Relaxed point defects in LaMnSi2 (Cmcm)

Each is one defect in a periodic cell, named by the atoms that it adds and removes. Nearby atoms may have rearranged, and its site needn't be the most stable one. Unless it was free, the lattice is the bulk crystal's, which may come from another functional.

One Mn vacancy (La20Mn19Si40, net moment 4.2 μB), relaxed in r2SCAN:
79
Lattice="4.2678 0 -8.3189 -4.2678 0 -12.4784 -8.5357 17.694 -24.9567" pbc="T T T"
Mn -6.402 13.254 -38.475
La -8.526 15.931 -38.479
Si -6.395 14.638 -36.403
Si -10.667 17.063 -36.397
Si -6.398 17.1 -36.391
Mn -6.426 13.259 -34.337
La -8.536 15.932 -34.315
La -6.393 10.655 -32.236
Mn -8.544 13.294 -32.233
Si -10.676 14.638 -32.228
Si -6.436 14.626 -32.235
Si -10.673 17.1 -32.24
Si -6.404 17.063 -32.234
Si -8.544 11.904 -30.157
Si -4.27 11.931 -30.188
La -8.545 15.931 -30.152
La -4.27 15.871 -30.179
Si -4.267 9.489 -30.148
Mn -6.432 13.258 -30.137
Si -4.268 8.261 -28.08
La -6.402 10.609 -28.076
Mn -8.537 13.266 -28.064
Mn -4.267 13.266 -28.088
Si -6.402 14.64 -28.076
Si -6.402 17.09 -28.076
La -2.134 7.087 -25.997
Si -4.271 9.44 -26
Si -8.536 9.489 -26.004
Si -8.534 11.931 -25.965
Si -4.259 11.904 -25.996
Mn -6.372 13.258 -26.016
La -8.534 15.871 -25.974
Mn -2.136 4.437 -23.914
Si -4.272 5.793 -23.917
Si -4.278 8.267 -23.916
La -2.136 10.608 -23.921
La -6.411 10.655 -23.917
Mn -4.26 13.294 -23.919
Si -6.368 14.626 -23.917
Si -2.13 3.051 -21.833
Mn -4.268 4.406 -21.837
La -6.405 7.099 -21.836
La -2.13 7.099 -21.839
Si -4.268 9.444 -21.837
Si -4.268 11.902 -21.837
Mn -6.377 13.259 -21.816
La 0 1.739 -19.757
Mn -2.129 4.441 -19.757
Si -4.263 5.793 -19.757
Si 0 5.805 -19.757
Si -4.257 8.267 -19.758
Si 0 8.293 -19.757
La -6.4 10.608 -19.753
Si -2.128 0.568 -17.683
Si -2.13 3.048 -17.681
Mn -4.263 4.407 -17.679
Mn 0 4.407 -17.684
La -2.128 7.097 -17.679
Si -4.265 9.44 -17.674
La -4.266 1.755 -15.599
La -0.002 1.755 -15.597
Mn -2.134 4.431 -15.598
Si -4.266 5.786 -15.595
Si -0.002 5.786 -15.601
Si -4.268 8.261 -15.594
Si -2.14 0.568 -13.513
Si 2.134 0.588 -13.518
Si -2.138 3.048 -13.515
Si 2.134 3.058 -13.518
Mn -4.267 4.407 -13.511
Mn -0.005 4.407 -13.517
La -2.14 7.097 -13.517
La 0.002 1.754 -11.437
Mn -2.139 4.441 -11.439
Si -2.145 0.571 -9.37
Si -2.137 3.051 -9.363
Si 2.145 0.571 -9.347
La -0.002 1.754 -7.28
Mn -2.132 4.437 -7.282
